Relaxed point defects in RbNbCl6 (C2/c)

Each is one defect in a periodic cell, named by the atoms that it adds and removes. Nearby atoms may have rearranged, and its site needn't be the most stable one. Unless it was free, the lattice is the bulk crystal's, which may come from another functional.

Zr in place of one Nb atom (Cl36Nb5Rb6Zr, charge -1), relaxed in r2SCAN:
48
Lattice="6.034 -9.432 0.0428 6.034 9.432 0.0428 -2.5456 0 11.911" pbc="T T T"
Nb 9.058 -1.572 0.065
Cl 1.61 -0.424 0.412
Cl 7.731 -3.496 0.485
Cl 7.771 2.761 0.477
Cl 4.815 -5.616 1.291
Cl 4.804 6.928 1.288
Cl 4.859 0.59 1.362
Cl 2.144 -3.719 1.99
Cl 8.226 -0.552 2.048
Cl 2.135 2.621 2.073
Rb 5.536 -8.787 2.904
Rb 5.385 -2.437 2.947
Rb 5.308 3.641 2.912
Cl 2.621 -0.576 4.007
Cl 8.628 2.563 4.03
Cl 8.637 -3.68 4.059
Cl 6.009 6.91 4.735
Cl 5.987 -5.623 4.751
Cl 5.997 0.614 4.77
Cl 3.078 -3.521 5.565
Cl 9.113 -0.355 5.64
Cl 3.056 2.795 5.601
Nb 7.771 -4.699 6.022
Nb 1.751 -1.589 5.972
Nb 7.779 1.571 6.018
Cl 0.431 0.348 6.349
Cl 6.444 -2.767 6.427
Cl 6.444 3.497 6.399
Cl 3.526 -6.901 7.224
Cl 3.536 -0.665 7.241
Cl 3.515 5.663 7.259
Cl 0.886 -2.607 7.935
Cl 0.867 3.72 7.943
Cl 6.93 0.579 8.006
Rb 4.138 -3.848 9.047
Rb 3.998 2.496 9.085
Rb 4.216 8.932 9.076
Cl 1.361 0.521 9.872
Cl 7.383 -2.57 10.004
Cl 7.339 3.695 9.99
Cl 4.668 -6.883 10.626
Cl 4.715 -0.671 10.703
Cl 4.723 5.642 10.706
Cl 1.793 -2.791 11.509
Cl 1.884 3.563 11.534
Cl 7.794 0.38 11.563
Zr 0.474 1.569 11.928
Nb 6.504 4.714 11.972

Zr in place of one Nb atom (Cl36Nb5Rb6Zr, charge +1), relaxed in r2SCAN:
48
Lattice="6.034 -9.432 0.0428 6.034 9.432 0.0428 -2.5456 0 11.911" pbc="T T T"
Cl 7.68 -3.59 0.411
Cl 1.45 -0.576 0.43
Cl 8.027 2.691 0.467
Cl 5.179 1.442 0.967
Cl 4.907 -5.55 1.277
Cl 4.649 6.942 1.407
Cl 7.932 -0.589 1.94
Cl 2.16 -3.729 1.994
Cl 2.208 2.55 1.988
Rb 5.311 -8.757 3.082
Rb 5.392 -2.728 3.152
Rb 5.457 4.069 3.446
Cl 2.653 -0.552 3.962
Cl 8.629 2.629 4.024
Cl 8.579 -3.719 4.087
Cl 5.964 0.737 4.705
Cl 5.969 7.067 4.744
Cl 5.983 -5.698 4.845
Cl 9.062 -0.4 5.477
Cl 3.02 -3.495 5.561
Cl 3.068 2.756 5.584
Nb 1.776 -1.505 5.962
Nb 7.81 1.552 5.979
Nb 1.744 4.677 6.037
Cl 0.482 0.432 6.377
Cl 6.478 -2.813 6.497
Cl 6.548 3.504 6.526
Cl 3.599 -7.028 7.182
Cl 3.582 -0.613 7.209
Cl 3.591 5.584 7.245
Cl 0.909 -2.522 7.933
Cl 6.97 0.477 7.933
Cl 0.946 3.692 8.049
Rb 4.042 8.613 8.742
Rb 4.319 2.441 8.834
Rb 4.095 -3.685 8.899
Cl 7.409 3.844 9.945
Cl 1.256 0.646 9.974
Cl 7.371 -2.701 10.063
Cl 4.391 -6.869 10.568
Cl 4.689 -0.716 10.594
Cl 4.639 5.507 10.773
Cl 1.736 -2.679 11.538
Cl 7.742 0.292 11.557
Zr -0.07 1.436 11.799
Nb 0.534 -4.684 11.929
Cl 2.3 3.181 11.928
Nb 6.423 -1.622 11.962
